Relaxed surfaces of PdAlSi (F-43m)

Miller indices refer to the conventional cell with roughly a = 5.8 Å. A slab's termination, or an adsorbate's site, needn't be the most stable one. Unless it was free, the lattice is the bulk crystal's, which may come from another functional.

A (111) slab (5 Al, 5 Pd and 5 Si atoms), relaxed in r2SCAN with the first 5 atoms held:
15
Lattice="4.0921 0 0 -2.046 3.5438 0 0 0 29.3152" pbc="T T F"
Si 2.046 1.181 12.152
Al 0 2.363 13.822
Pd 2.046 1.181 14.658
Si 0 0 15.493
Al 2.046 1.181 17.163
Al 2.046 1.181 7.389
Pd 0 0 8.049
Si 0 2.363 8.792
Al 0 0 10.542
Pd 0 2.363 11.326
Pd 0 0 17.993
Si 0 2.363 18.903
Al 0 0 20.513
Pd 0 2.363 21.384
Si 2.046 1.181 22.015

A (331) slab (10 Al, 10 Pd and 10 Si atoms), relaxed in r2SCAN with the first 12 atoms held:
30
Lattice="4.0921 0 0 2.046 8.9184 0 0 0 26.8926" pbc="T T F"
Al 2.046 2.347 11.123
Pd 4.092 0.939 11.455
Si 4.092 8.449 11.787
Al 4.092 5.633 12.451
Pd 2.046 4.225 12.782
Si 4.092 2.816 13.114
Al 0 0 13.778
Pd 4.092 7.51 14.11
Si 2.046 6.102 14.442
Al 2.046 3.286 15.106
Pd 4.092 1.878 15.438
Si 2.046 0.469 15.77
Al 2.045 1.089 7.535
Pd 2.045 8.638 7.559
Si 4.092 7.271 7.78
Al 4.09 4.726 8.457
Pd 2.044 3.25 8.792
Si 4.091 1.851 9.013
Al 2.046 7.91 9.868
Pd 4.092 6.549 10.209
Si 2.047 5.126 10.408
Al 4.09 6.62 16.477
Pd 2.044 5.186 16.671
Si 4.091 3.813 17.091
Al 4.089 0.949 17.794
Pd 4.089 8.474 18.151
Si 2.046 7.041 18.401
Al 2.042 4.462 19.067
Pd 4.088 2.923 19.34
Si 2.042 1.632 19.491

A (110) slab (8 Al, 8 Pd and 8 Si atoms), relaxed in r2SCAN:
24
Lattice="4.0921 0 0 0 5.7871 0 0 0 28.6022" pbc="T T F"
Al 2.046 1.484 7.199
Si 2.046 4.335 7.204
Pd 0 5.728 7.171
Si 0 1.432 9.139
Al 0 4.334 9.192
Pd 2.046 2.892 9.265
Pd 0 0.005 11.236
Si 2.046 4.368 11.248
Al 2.046 1.419 11.267
Si 0 1.465 13.279
Pd 2.046 2.91 13.269
Al 0 4.35 13.29
Pd 0 0.016 15.333
Al 2.046 1.457 15.313
Si 2.046 4.359 15.323
Al 0 4.312 17.335
Si 0 1.475 17.354
Pd 2.046 2.898 17.366
Pd 0 5.785 19.337
Al 2.046 1.441 19.41
Si 2.046 4.326 19.463
Si 0 1.442 21.398
Pd 2.046 2.834 21.432
Al 0 4.377 21.403

A (311) slab (18 Al, 18 Pd and 18 Si atoms), relaxed in r2SCAN with the first 26 atoms held:
54
Lattice="7.0877 0 0 2.3626 7.8357 0 0 0 29.9838" pbc="T T F"
Si 3.544 1.069 11.502
Si 4.725 4.986 11.502
Pd 1.181 1.781 11.938
Pd 2.363 5.699 11.938
Al 5.906 2.493 12.375
Al 7.088 6.411 12.375
Si 0 0 13.247
Si 1.181 3.918 13.247
Pd 4.725 0.712 13.683
Pd 5.906 4.63 13.683
Al 2.363 1.425 14.119
Al 3.544 5.343 14.119
Si 4.725 2.849 14.992
Si 5.906 6.767 14.992
Pd 2.363 3.562 15.428
Pd 3.544 7.48 15.428
Al 5.906 0.356 15.864
Al 7.088 4.274 15.864
Si 1.181 1.781 16.737
Si 2.363 5.699 16.737
Pd 5.906 2.493 17.173
Pd 7.088 6.411 17.173
Al 3.544 3.206 17.609
Al 4.725 7.123 17.609
Si 4.725 0.712 18.482
Si 5.906 4.63 18.482
Al 1.919 1.542 7.764
Si 3.574 3.346 8.087
Si 4.632 6.966 8.095
Pd 7.015 0.046 8.518
Pd 8.233 3.887 8.497
Al 5.805 4.668 8.704
Al 4.515 0.77 8.785
Si 7.035 2.158 9.712
Si 8.239 6.046 9.695
Pd 4.728 2.874 10.242
Pd 5.884 6.752 10.243
Al 2.359 3.576 10.615
Al 3.517 7.474 10.608
Pd 2.351 1.431 18.9
Pd 3.544 5.34 18.897
Al 7.037 2.15 19.316
Al 8.239 6.088 19.406
Si 2.277 3.622 20.107
Si 3.486 7.464 20.118
Pd 7.075 4.254 20.719
Pd 5.987 0.389 20.805
Al 3.633 1.093 21.007
Al 4.662 4.989 21.158
Si 6.858 6.458 21.797
Al 0.935 1.851 22.013
Si 5.624 2.64 22.024
Pd 3.222 3.147 22.218
Pd 4.591 7.328 22.184
